Relaxed structures from a DFT study of the reaction Si-O + NH3 → Si-NH2 + H-O of one molecule with one Si-O bond in organosilicate glass (SiCOH) with one methyl group to each Si (modelled as Si22C22O33H66)

They can include metastable forms, forms that only their symmetry keeps from distorting, and reference structures, such as a clean host or a free molecule. Many lattices were held, and may come from another functional. Learned potentials proposed many of the starting structures, and made any amorphous part.

A cell of the film after the gas was taken out (22 C, 66 H, 33 O and 22 Si atoms), relaxed in r2SCAN+rVV10:
143
Lattice="11.9226 0.101 -0.072 0.0994 11.7058 -0.0318 -0.0716 -0.0326 11.9666" pbc="T T T"
H 9.34 7.481 -0.072
O 4.513 4.715 0.038
O 2.129 3.611 0.191
O 0.673 1.394 0.288
O 6.075 0.194 0.448
Si 4.491 0.57 0.518
O 4.336 2.172 0.57
Si 3.624 3.612 0.837
Si 9.987 10.566 0.889
O 6.935 4.568 1.116
O 8.373 10.601 1.144
H 4.449 7.89 1.244
H 2.889 8.727 1.184
O 10.474 0.33 1.266
H 2.951 6.977 1.446
H 7.979 7.444 1.544
Si 11.696 1.352 1.565
H 8.326 2.007 1.641
H 0.151 5.551 1.618
C 3.445 7.925 1.683
H 11.856 9.218 1.708
Si 7.196 11.584 1.67
H 10.353 8.294 1.797
O 3.981 11.631 1.846
O 11.054 2.807 1.877
C 10.788 9.287 1.946
C 7.757 1.449 2.39
O 9.24 4.625 2.359
Si 7.709 5.155 2.413
C 7.653 6.994 2.485
C 3.598 3.985 2.638
C 11.937 5.409 2.605
H 6.942 2.097 2.73
H 6.633 7.334 2.684
Si 10.689 4.074 2.817
H 3.241 5 2.836
O 6.288 10.809 2.8
H 1.276 11.349 2.846
H 4.618 3.924 3.035
H 10.689 9.537 3.008
C 0.784 0.651 3.053
H 0.985 5.004 3.079
H 11.624 6.321 3.124
H 1.644 1.307 3.22
H 8.423 1.267 3.242
H 2.967 3.286 3.196
Si 4.73 11.128 3.217
H 8.289 7.378 3.291
Si 3.535 8.256 3.499
O 6.969 4.488 3.71
O 3.982 9.812 3.753
H 0.186 0.641 3.969
H 1.121 8.543 3.955
H 5.003 1.66 4.205
O 4.703 7.312 4.154
O 10.651 3.545 4.362
C 1.952 8.003 4.421
H 1.689 6.941 4.465
C 4.561 0.72 4.551
H 3.526 0.924 4.847
H 11.403 7.534 5.212
Si 7.111 4.764 5.31
H 5.107 0.401 5.445
H 9.653 7.32 5.476
H 2.048 8.361 5.453
O 6.657 6.293 5.611
O 8.678 4.681 5.701
Si 5.298 7.175 5.665
H 6.287 9.406 5.669
Si 10.055 3.834 5.848
H 5.067 3.563 5.97
C 10.61 7.538 5.964
H 9.18 1.552 6.133
H 6.496 2.522 6.115
H 0.084 11.346 6.118
C 6.122 3.541 6.261
H 1.84 11.222 6.263
H 10.557 8.542 6.395
C 5.697 8.825 6.388
O 4.174 6.351 6.515
H 4.789 9.394 6.617
C 9.75 2.257 6.748
O 11.078 4.791 6.679
C 0.931 11.547 6.782
H 0.898 0.924 6.964
H 10.675 1.762 7.053
H 6.187 3.775 7.329
Si 10.908 6.295 7.291
H 6.292 8.716 7.3
H 3.651 1.179 7.616
H 9.168 2.458 7.654
H 2.169 4.361 7.9
O 0.893 9.036 8.047
H 3.793 3.683 8.123
Si 3.837 6.148 8.093
O 0.345 6.48 8.215
H 4.734 11.545 8.198
O 9.644 6.293 8.326
H 8.203 11.289 8.262
C 3.122 4.492 8.423
Si 0.757 10.62 8.365
C 4.127 0.768 8.512
O 2.818 7.326 8.549
H 4.894 1.479 8.839
Si 1.261 7.667 8.843
O 5.226 6.356 8.914
O 11.235 11.006 8.989
O 9.842 8.778 9.14
O 7.522 7.562 9.29
C 8.426 11.282 9.335
Si 9.122 7.344 9.45
O 1.944 11.011 9.405
H 2.935 4.382 9.497
H 5.118 9.476 9.472
H 5.934 3.703 9.55
H 8.443 0.615 9.695
Si 9.945 10.307 9.696
Si 2.895 0.469 9.849
H 11.098 2.901 9.768
H 0.125 4.294 9.856
H 7.562 10.863 9.862
Si 6.07 7.27 9.959
H 7.616 3.85 10.088
O 2.081 1.844 10.15
C 6.593 3.641 10.421
C 11.683 3.572 10.408
C 5.23 8.85 10.363
C 1.058 7.857 10.664
H 6.561 2.617 10.81
H 4.228 8.675 10.766
H 0.058 8.186 10.957
H 1.769 8.613 11.014
C 9.548 6.718 11.13
H 5.798 9.422 11.105
H 11.01 3.984 11.167
H 10.622 6.529 11.215
H 1.286 6.918 11.184
O 3.745 11.662 11.17
Si 1.137 2.551 11.274
O 6.304 6.381 11.305
O 10.195 10.199 11.298
H 9.023 5.784 11.353
Si 6.042 4.829 11.719

A cell of the film with the gas or its products, at a minimum along the reaction's path (22 C, 69 H, 1 N, 33 O and 22 Si atoms), relaxed in r2SCAN+rVV10:
147
Lattice="11.7805 -0.0868 0.4694 -0.0951 12.0112 -0.5051 0.4679 -0.5009 11.1745" pbc="T T T"
O 1.33 5.623 -0.141
O 0.984 10.594 0.343
H 8.221 10.829 0.396
H 11.332 1.183 0.601
C 10.727 0.273 0.681
Si 2.751 5.741 0.652
Si 2.556 10.792 0.721
H 2.605 1.222 1.024
O 3.022 7.295 1.028
H 7.921 7.422 1.033
H 10.338 3.467 1.108
H 9.416 4.973 1.098
H 5.798 8.791 1.142
O 7.306 2.686 1.198
C 8.871 7.896 1.297
H 4.155 0.644 1.611
H 6.852 0.193 1.7
H 10.39 0.182 1.719
C 3.074 0.505 1.704
C 9.72 4.129 1.725
H 8.627 8.838 1.79
O 2.915 9.777 1.934
H 2.617 3.643 1.961
H 9.405 7.246 1.996
C 5.427 8.363 2.079
C 2.797 4.701 2.174
H 5.82 7.341 2.152
Si 3.584 8.307 2.192
H 0.952 1.888 2.267
Si 8.231 3.273 2.412
H 10.361 4.531 2.517
H 6.123 11.117 2.461
H 3.801 4.775 2.61
H 2.782 0.745 2.73
C 6.617 0.102 2.76
H 11.166 9.086 2.82
H 2.077 5.025 2.931
H 6.945 5.316 2.889
H 5.863 8.932 2.908
H 5.828 0.835 2.962
H 11.022 2.151 3.015
C 0.24 2.303 2.98
H 0.477 3.358 3.131
O 8.684 1.969 3.304
O 9.118 11.429 3.331
C 7.203 4.411 3.451
Si 8.049 0.56 3.813
H 6.274 3.925 3.767
C 10.754 9.105 3.834
H 1.961 7.667 3.947
C 3.05 7.756 3.876
H 9.924 8.397 3.886
H 3.491 6.791 4.141
Si 10.259 10.802 4.329
H 3.378 11.172 4.291
H 7.734 4.715 4.36
H 11.532 8.762 4.524
Si 0.218 1.399 4.57
H 3.377 8.482 4.63
H 4.623 0.498 4.717
O 11.678 -0.27 4.805
H 0.303 5.071 4.83
H 7.553 8.771 4.853
H 4.041 4.838 5.104
O 7.505 0.733 5.335
O 1.636 1.515 5.343
H 1.538 9.935 5.343
H 6.671 10.242 5.291
C 4 -0.09 5.398
H 4.572 11.405 5.591
H 1.532 4.124 5.695
C 0.943 5.046 5.72
H 1.626 5.897 5.658
C 7.202 9.375 5.699
O 10.808 1.936 5.947
O 9.658 10.816 5.852
C 4.407 5.005 6.122
H 5.318 5.61 6.062
O 6.118 2.803 6.231
Si 2.829 0.997 6.314
H 7.897 6.499 6.277
H 6.486 8.77 6.263
C 1.195 9.642 6.34
H 1.388 8.572 6.462
Si 7.188 1.654 6.611
H 3.648 5.575 6.665
Si 8.619 9.938 6.744
O 3.563 2.347 6.84
H 11.89 9.698 6.842
Si 4.782 3.41 6.952
O 8.536 2.305 7.196
H 8.338 5.135 7.313
C 8.089 6.2 7.314
Si 10.153 2.369 7.362
O 9.453 8.699 7.371
O 2.189 0.207 7.591
O 10.492 3.934 7.631
Si 1.972 10.685 7.643
O 6.487 0.724 7.742
Si 11.648 5.068 7.676
O 10.921 6.531 7.659
H 7.164 6.332 7.883
H 5.278 7.859 7.872
Si 9.474 7.201 8.014
O 3.478 10.173 8.014
O 8.101 10.867 7.984
O 5.091 3.651 8.526
H 1.503 7.908 8.496
H 10.515 0.281 8.608
O 0.705 4.96 8.597
C 10.768 1.336 8.747
H 2.972 6.937 8.688
H 11.859 1.411 8.823
C 5.455 8.255 8.876
Si 7.042 -0.125 9.007
H 7.728 3.892 9.015
H 6.535 8.357 9.029
O 1.052 10.686 8.977
Si 4.606 9.873 9.147
O 5.705 11.081 9.13
C 2.09 7.323 9.209
H 2.251 2.834 9.28
O 9.372 7.349 9.625
H 5.1 7.507 9.594
H 3.123 1.341 9.652
H 10.339 1.663 9.698
Si 1.048 5.955 9.853
C 2.956 2.371 9.978
Si 4.545 3.303 10.021
H 9.162 3.744 10.039
C 8.069 3.77 10.044
H 2.429 7.988 10.007
H 8.519 9.854 10.021
O 7.683 0.872 10.107
H 7.761 4.667 10.598
O 3.928 9.879 10.611
Si 7.301 2.294 10.831
O 5.677 2.425 10.793
O 4.384 4.733 10.8
O 11.107 9.018 10.755
O 11.443 6.413 10.949
Si 10.324 7.596 10.928
N 8.091 9.793 10.944
H 7.207 10.296 10.885
Si 12.086 10.31 10.864
H 2.471 2.355 10.959
H 10.317 -0.103 11.215

A cell of the film with the gas or its products, at a minimum along the reaction's path (22 C, 69 H, 1 N, 33 O and 22 Si atoms), relaxed in r2SCAN+rVV10:
147
Lattice="11.7805 -0.0868 0.4694 -0.0951 12.0112 -0.5051 0.4679 -0.5009 11.1745" pbc="T T T"
H 8.05 9.821 0.066
O 1.114 10.622 0.12
O 1.048 5.933 0.164
O 10.6 7.242 0.181
N 8.923 9.38 0.347
H 9.698 4.365 0.443
H 0.049 1.688 0.481
H 10.231 0.947 0.592
Si 2.616 5.879 0.631
H 6.839 7.028 0.641
Si 2.639 10.864 0.64
H 7.919 5.634 0.66
H 2.643 1.26 0.802
O 7.142 2.911 0.941
C 7.859 6.699 0.873
H 7.157 11.684 0.908
C 11.217 0.694 0.986
O 3.105 7.369 1.046
H 9.127 9.657 1.306
H 10.588 3.328 1.549
C 9.766 4.044 1.486
C 2.976 0.614 1.624
H 2.594 3.665 1.736
H 4.028 0.849 1.803
H 5.792 8.734 1.803
H 8.019 6.846 1.947
O 2.904 9.869 1.896
C 6.683 11.861 1.88
H 11.1 0.414 2.038
C 2.807 4.696 2.036
Si 8.21 3.257 2.135
H 10.052 4.924 2.074
H 5.998 0.595 2.205
H 6.21 10.939 2.226
Si 3.397 8.369 2.311
H 3.843 4.717 2.395
H 2.413 0.868 2.527
H 0.591 2.552 2.666
C 5.215 8.394 2.669
O 8.681 1.854 2.848
H 11.297 9.201 2.794
H 2.147 4.941 2.873
H 5.571 7.394 2.941
H 6.867 5.159 2.99
O 9.103 11.438 3.289
C 7.28 4.235 3.403
Si 8.035 0.536 3.537
H 5.431 9.064 3.509
H 1.413 7.605 3.589
H 9.842 8.536 3.572
C 10.724 9.168 3.728
H 10.763 2.611 3.847
H 6.443 3.632 3.774
C 2.47 7.789 3.807
H 0.328 3.66 4.021
H 4.782 0.198 4.149
C 11.833 2.599 4.077
H 2.906 6.857 4.183
H 7.902 4.486 4.27
H 3.675 10.907 4.262
Si 10.254 10.856 4.292
H 11.344 8.685 4.49
H 2.525 8.52 4.621
O 11.635 -0.171 4.745
Si 0.418 1.349 4.812
H 4.259 4.885 4.826
O 7.39 0.962 4.97
H 7.55 8.713 5.023
C 4.379 -0.242 5.063
O 2.008 1.217 5.054
H 5.112 11.425 5.178
H 6.794 10.282 5.305
H 1.154 5.183 5.472
H 5.737 5.556 5.534
H 1.339 10.15 5.514
C 4.775 5.091 5.769
C 7.24 9.416 5.804
O 9.668 10.83 5.818
H 8.181 6.475 5.921
Si 3.311 0.935 5.979
O 3.996 2.378 6.262
H 4.176 5.813 6.33
Si 7.401 1.632 6.436
O 6.553 3.007 6.434
H 6.461 8.929 6.398
C 1.345 4.986 6.532
C 0.974 10.189 6.546
H 1.814 3.999 6.616
O 11.509 1.578 6.709
Si 5.031 3.534 6.726
Si 8.699 9.964 6.8
O 8.903 1.942 6.914
H 2.062 5.738 6.875
H 0.686 9.181 6.857
C 8.119 6.248 6.991
H 11.846 10.711 7.018
H 8.25 5.169 7.107
H 7.115 6.506 7.337
O 2.896 0.301 7.414
O 9.52 8.701 7.394
O 6.668 0.606 7.46
Si 10.341 2.222 7.619
O 10.528 3.843 7.63
O 10.875 6.464 7.638
Si 2.209 10.987 7.647
Si 9.428 7.163 7.908
H 5.29 7.724 7.895
Si 11.577 5.031 7.982
O 3.434 9.968 8.013
O 8.252 10.916 8.052
O 4.859 3.821 8.314
H 7.638 3.607 8.54
H 1.122 7.944 8.553
Si 7.053 -0.152 8.846
O 5.728 10.951 8.804
H 2.541 6.919 8.889
C 5.386 8.102 8.918
O 1.577 11.519 9.049
H 1.985 3.165 9.101
Si 4.639 9.78 9.091
H 6.452 8.109 9.178
H 10.378 0.409 9.257
C 10.541 1.492 9.287
H 2.764 1.594 9.34
C 1.672 7.417 9.336
O 9.131 7.139 9.509
H 11.576 1.664 9.604
C 7.786 3.78 9.607
O 11.883 4.965 9.588
H 4.889 7.387 9.582
C 2.681 2.604 9.736
Si 4.286 3.486 9.801
H 8.857 3.917 9.776
H 7.285 4.726 9.841
O 7.393 0.937 9.986
H 9.883 1.911 10.047
H 2.036 8.164 10.044
O 11.366 9.849 9.967
Si 0.622 6.179 10.194
Si 0.619 10.933 10.236
H 10.59 9.538 10.509
Si 7.041 2.413 10.599
O 5.42 2.621 10.607
O 4.046 4.915 10.564
O 4.137 9.969 10.618
H 2.22 2.549 10.729
Si 9.529 7.205 11.083

A cell of the film after the reaction (22 C, 69 H, 1 N, 33 O and 22 Si atoms), relaxed in r2SCAN+rVV10:
147
Lattice="11.7805 -0.0868 0.4694 -0.0951 12.0112 -0.5051 0.4679 -0.5009 11.1745" pbc="T T T"
H 8.047 9.819 0.07
O 1.116 10.622 0.12
O 1.048 5.934 0.166
O 10.601 7.243 0.18
H 9.701 4.355 0.438
N 8.921 9.378 0.351
H 0.051 1.688 0.484
H 10.232 0.95 0.595
Si 2.616 5.879 0.634
H 6.842 7.021 0.639
Si 2.64 10.865 0.639
H 7.924 5.629 0.654
H 2.646 1.261 0.8
O 7.143 2.906 0.939
C 7.862 6.694 0.87
H 7.154 11.692 0.904
C 11.218 0.695 0.99
O 3.105 7.371 1.045
H 9.125 9.653 1.31
C 9.767 4.042 1.483
C 2.971 0.616 1.625
H 10.59 3.327 1.552
H 2.607 3.669 1.747
H 4.019 0.854 1.819
H 5.797 8.736 1.789
H 8.023 6.838 1.944
O 2.908 9.871 1.894
C 6.681 11.865 1.878
H 11.1 0.416 2.041
C 2.807 4.703 2.045
Si 8.211 3.255 2.132
H 10.052 4.925 2.064
H 5.994 0.598 2.206
H 6.21 10.941 2.22
Si 3.404 8.372 2.308
H 3.84 4.736 2.412
H 2.395 0.867 2.521
H 0.595 2.559 2.668
C 5.223 8.397 2.657
O 8.684 1.854 2.847
H 11.303 9.206 2.791
H 2.137 4.945 2.875
H 5.58 7.396 2.929
H 6.869 5.159 2.984
O 9.099 11.435 3.286
C 7.279 4.233 3.399
Si 8.035 0.536 3.535
H 5.442 9.066 3.496
H 1.424 7.628 3.607
H 9.85 8.535 3.566
C 10.729 9.171 3.724
H 6.439 3.632 3.765
C 2.486 7.795 3.812
H 10.768 2.622 3.852
H 0.338 3.663 4.027
H 4.772 0.195 4.145
C 11.838 2.604 4.08
H 2.914 6.855 4.178
H 7.897 4.483 4.268
H 3.684 10.899 4.277
Si 10.252 10.857 4.289
H 11.349 8.69 4.487
H 2.564 8.52 4.629
O 11.63 -0.167 4.741
Si 0.418 1.35 4.811
H 4.236 4.891 4.841
O 7.391 0.964 4.968
H 7.545 8.693 5.034
C 4.382 -0.241 5.066
O 2.007 1.211 5.053
H 5.124 11.44 5.177
H 6.805 10.275 5.284
H 1.157 5.192 5.474
H 5.732 5.548 5.522
H 1.343 10.124 5.522
C 4.77 5.093 5.775
C 7.238 9.413 5.801
O 9.666 10.829 5.814
H 8.18 6.469 5.922
Si 3.311 0.933 5.979
O 3.992 2.379 6.262
H 4.188 5.821 6.345
Si 7.4 1.635 6.433
O 6.548 3.007 6.432
H 6.45 8.946 6.399
C 1.347 4.986 6.532
C 0.965 10.196 6.548
H 1.809 3.996 6.61
O 11.509 1.578 6.709
Si 5.027 3.533 6.728
Si 8.698 9.962 6.796
O 8.902 1.947 6.91
H 2.067 5.731 6.882
H 0.644 9.205 6.879
C 8.121 6.242 6.993
H 11.854 10.744 6.992
H 8.257 5.164 7.109
H 7.116 6.496 7.34
O 2.896 0.3 7.415
O 9.519 8.699 7.39
O 6.67 0.607 7.457
Si 10.34 2.223 7.618
O 10.53 3.843 7.633
O 10.877 6.465 7.639
Si 2.203 10.987 7.648
Si 9.429 7.162 7.907
H 5.283 7.719 7.898
Si 11.579 5.032 7.983
O 3.426 9.964 8.014
O 8.25 10.914 8.049
O 4.857 3.816 8.317
H 7.634 3.601 8.538
H 1.136 7.929 8.54
Si 7.051 -0.155 8.842
O 5.723 10.947 8.791
H 2.555 6.915 8.906
C 5.382 8.101 8.918
O 1.573 11.521 9.05
H 1.98 3.17 9.112
Si 4.635 9.779 9.088
H 10.38 0.404 9.248
H 6.448 8.11 9.175
C 10.537 1.487 9.284
H 2.756 1.596 9.34
C 1.678 7.414 9.336
O 9.13 7.142 9.508
H 11.571 1.664 9.604
C 7.782 3.774 9.606
O 11.885 4.965 9.589
H 4.888 7.387 9.587
C 2.677 2.604 9.741
Si 4.284 3.482 9.805
H 8.853 3.912 9.774
H 7.281 4.72 9.839
O 7.388 0.931 9.986
H 9.874 1.9 10.044
H 2.03 8.171 10.041
O 11.364 9.848 9.972
Si 0.624 6.179 10.195
Si 0.617 10.933 10.239
H 10.588 9.537 10.515
Si 7.038 2.407 10.599
O 5.418 2.616 10.611
O 4.046 4.912 10.569
O 4.138 9.974 10.615
H 2.22 2.545 10.736
Si 9.53 7.204 11.082

A cell of the film after the gas was taken out (22 C, 66 H, 33 O and 22 Si atoms), relaxed in r2SCAN+rVV10:
143
Lattice="11.7805 -0.0868 0.4694 -0.0951 12.0112 -0.5051 0.4679 -0.5009 11.1745" pbc="T T T"
O 1.123 5.545 0.041
O 0.898 10.751 0.294
C 10.509 0.207 0.552
H 10.954 1.206 0.557
Si 2.595 5.654 0.742
H 7.958 9.321 0.738
Si 2.481 10.801 0.678
H 5.516 8.952 0.891
H 2.886 1.22 0.978
O 2.849 7.209 1.111
C 8.843 8.796 1.108
H 7.314 11.68 1.107
O 7.256 2.709 1.229
H 10.269 3.595 1.157
H 9.339 5.093 1.252
H 10.158 -0.008 1.567
H 4.256 0.426 1.734
C 3.162 0.453 1.705
H 5.71 7.377 1.666
H 8.497 7.914 1.658
C 9.643 4.205 1.818
C 5.308 8.388 1.806
H 9.353 9.46 1.808
O 2.75 9.732 1.872
H 2.587 3.538 2.033
H 0.822 1.525 2.112
Si 3.488 8.299 2.15
C 6.834 11.856 2.075
C 2.747 4.599 2.246
H 6.134 0.576 2.415
H 6.383 10.923 2.422
Si 8.169 3.289 2.455
H 10.278 4.549 2.642
H 3.769 4.696 2.632
H 5.864 8.853 2.627
H 2.805 0.753 2.693
C 0.19 2.049 2.83
H 0.454 3.109 2.82
H 10.933 1.876 2.972
H 2.058 4.895 3.044
H 6.789 5.267 2.979
H 11.319 9.055 3.103
O 8.665 1.982 3.316
C 7.1 4.364 3.52
O 9.293 11.525 3.461
Si 8.123 0.527 3.795
H 6.198 3.826 3.831
C 3.145 7.814 3.901
H 9.84 8.465 3.884
C 10.731 9.082 4.027
H 2.071 7.683 4.075
H 3.646 6.875 4.158
H 3.466 11.199 4.176
H 7.621 4.675 4.432
H 4.716 0.517 4.521
Si 0.313 1.363 4.524
Si 10.331 10.816 4.503
O 11.707 11.678 4.524
H 3.506 8.58 4.598
H 11.328 8.624 4.822
H 7.54 8.866 4.916
H 4.118 4.862 5.125
H 0.582 4.955 5.081
C 4.113 -0.046 5.239
O 7.388 0.7 5.24
O 1.789 1.598 5.154
H 1.422 9.863 5.383
H 6.668 10.331 5.388
H 4.7 11.466 5.43
C 7.187 9.449 5.775
O 10.968 2.007 5.903
H 5.494 5.568 5.993
O 9.645 10.879 5.99
C 1.076 4.987 6.06
C 4.551 5.025 6.117
H 1.736 5.859 6.069
Si 2.942 1.039 6.155
H 1.687 4.084 6.155
O 6.231 2.801 6.348
H 6.462 8.834 6.317
H 7.746 6.552 6.382
C 1.181 9.607 6.42
Si 7.225 1.555 6.595
H 1.466 8.564 6.585
H 3.865 5.658 6.685
O 3.652 2.365 6.765
Si 8.612 9.951 6.843
Si 4.86 3.426 6.97
H 11.876 9.589 7.009
O 8.639 2.094 7.12
Si 10.233 2.317 7.312
H 8.3 5.141 7.292
O 9.449 8.663 7.347
O 2.256 0.223 7.383
C 8.02 6.194 7.38
O 10.414 3.904 7.611
Si 2.02 10.768 7.575
O 6.547 0.605 7.727
O 10.861 6.494 7.681
Si 11.56 5.028 7.825
H 5.204 7.85 7.858
O 3.515 10.227 7.95
H 7.134 6.258 8.018
Si 9.43 7.191 8.034
O 8.117 10.793 8.151
H 10.759 0.246 8.513
H 1.519 7.705 8.514
O 5.044 3.675 8.564
C 10.889 1.316 8.698
H 11.956 1.502 8.858
O 0.36 4.925 8.872
H 2.886 6.623 8.859
C 5.405 8.252 8.855
O 1.174 10.978 8.943
H 7.781 3.783 8.975
H 6.49 8.347 8.975
Si 7.043 -0.169 9.069
Si 4.576 9.88 9.133
H 2.217 2.767 9.245
O 5.684 11.074 9.195
C 2.03 7.144 9.303
H 3.119 1.282 9.569
H 10.358 1.564 9.621
O 9.353 7.383 9.648
H 5.059 7.51 9.583
C 2.924 2.294 9.936
Si 4.471 3.287 10.039
C 8.062 3.731 10.029
H 2.413 7.858 10.035
O 7.636 0.878 10.146
H 9.154 3.688 10.083
Si 0.866 5.932 10.057
O 11.299 9.063 10.347
H 7.742 4.67 10.499
O 3.815 9.838 10.557
Si 12.096 10.436 10.713
O 5.631 2.462 10.828
O 4.192 4.691 10.827
H 2.418 2.221 10.905
Si 7.254 2.302 10.861
Si 10.364 7.828 10.852
H 10.112 -0.281 11.056
O 11.353 6.578 11.197

A cell of the film with the gas or its products, at a minimum along the reaction's path (22 C, 69 H, 1 N, 33 O and 22 Si atoms), relaxed in r2SCAN+rVV10:
147
Lattice="11.9226 0.101 -0.072 0.0994 11.7058 -0.0318 -0.0716 -0.0326 11.9666" pbc="T T T"
O 4.404 4.793 0.12
O 0.51 1.489 0.179
O 2.108 3.565 0.298
O 6.072 0.193 0.448
Si 4.5 0.601 0.545
O 4.376 2.21 0.588
H 0.19 5.403 0.751
Si 3.609 3.613 0.909
Si 9.976 10.653 0.851
O 6.847 4.615 1.065
H 3.016 8.645 1.066
O 8.369 10.612 1.133
O 10.382 0.449 1.244
H 3.365 6.915 1.238
H 4.69 8.075 1.156
H 7.963 7.5 1.437
Si 11.676 1.389 1.533
C 3.678 7.917 1.548
H 11.892 9.32 1.607
H 8.27 2.027 1.696
H 10.385 8.405 1.737
Si 7.183 11.574 1.674
O 9.313 4.646 1.848
C 0.094 5.458 1.837
C 10.834 9.391 1.882
O 4 11.675 1.883
H 11.721 6.578 2.038
O 11.171 2.823 2.093
Si 7.821 5.172 2.231
H 1.084 5.271 2.262
C 7.695 1.445 2.421
Si 10.796 4.363 2.444
C 7.773 7.005 2.392
H 1.41 11.281 2.416
H 6.854 2.068 2.744
C 3.615 3.931 2.723
H 6.791 7.33 2.744
C 0.846 0.481 2.848
O 6.285 10.768 2.791
H 10.771 9.632 2.949
H 3.229 4.924 2.969
H 4.65 3.893 3.084
H 8.516 7.356 3.118
H 1.658 1.148 3.156
Si 4.732 11.081 3.228
H 8.337 1.272 3.291
H 3.028 3.19 3.276
Si 3.656 8.164 3.376
O 7.315 4.45 3.604
H 0.273 0.21 3.741
H 1.22 8.313 3.727
O 3.977 9.742 3.7
O 4.862 7.277 4.046
O 10.758 4.577 4.052
H 1.815 6.711 4.199
C 2.048 7.781 4.21
H 4.989 1.565 4.303
C 4.556 0.611 4.617
H 3.518 0.797 4.915
H 9.883 1.723 4.888
H 11.417 7.533 5.146
Si 7.273 4.687 5.212
H 11.583 1.989 5.274
H 2.083 8.1 5.259
H 5.102 0.266 5.501
Si 10.307 4.036 5.52
O 6.816 6.222 5.492
H 9.678 7.367 5.477
H 6.507 9.344 5.536
C 10.562 2.224 5.588
Si 5.471 7.133 5.551
H 5.112 3.576 5.687
O 8.764 4.471 5.801
H 6.481 2.472 5.938
C 10.656 7.57 5.93
C 6.14 3.506 6.054
H 0.251 11.39 6.096
H 10.636 8.581 6.349
C 5.907 8.779 6.259
O 4.324 6.35 6.406
H 1.996 11.293 6.369
H 5.008 9.364 6.481
H 10.392 1.837 6.595
O 11.183 4.835 6.637
C 1.045 11.601 6.818
H 0.97 0.976 7.019
H 6.126 3.74 7.126
H 6.498 8.669 7.174
Si 10.977 6.33 7.255
H 3.655 1.193 7.655
H 2.186 4.433 7.729
H 3.793 3.701 7.905
Si 3.906 6.163 7.965
O 0.952 9.084 8.035
H 8.243 2.703 8.146
H 8.242 11.269 8.146
C 3.148 4.515 8.249
O 0.398 6.528 8.193
H 4.674 11.499 8.2
O 9.705 6.296 8.288
H 9.264 3.946 8.423
O 2.887 7.355 8.382
Si 0.78 10.66 8.373
C 4.121 0.743 8.537
N 9.159 2.935 8.529
O 5.261 6.352 8.844
Si 1.353 7.7 8.783
H 4.929 1.406 8.865
O 11.224 11.015 8.927
O 9.879 8.77 9.146
C 8.394 11.22 9.229
H 2.963 4.361 9.317
O 7.562 7.518 9.268
H 5.189 9.491 9.287
H 11.42 3.201 9.443
Si 9.166 7.329 9.425
H 9.109 2.752 9.53
O 1.906 11.054 9.481
H 8.322 0.539 9.645
Si 9.944 10.321 9.647
H 5.513 3.627 9.653
H 7.529 10.72 9.677
H 7.226 4.026 9.811
Si 2.892 0.491 9.887
Si 6.079 7.288 9.89
H 0.366 4.569 9.963
O 2.129 1.898 10.177
C 5.262 8.901 10.206
C 11.837 3.756 10.29
C 6.339 3.706 10.366
C 1.212 7.858 10.613
H 4.248 8.758 10.588
H 6.532 2.712 10.786
H 11.008 4.044 10.946
H 0.199 8.132 10.923
H 5.817 9.492 10.943
H 1.885 8.651 10.957
C 9.591 6.692 11.094
H 1.496 6.93 11.124
Si 1.139 2.619 11.249
H 10.668 6.521 11.177
O 3.728 11.688 11.216
H 9.086 5.745 11.311
O 6.207 6.441 11.277
O 10.178 10.299 11.256
Si 5.913 4.897 11.702
H 9.304 7.408 11.869
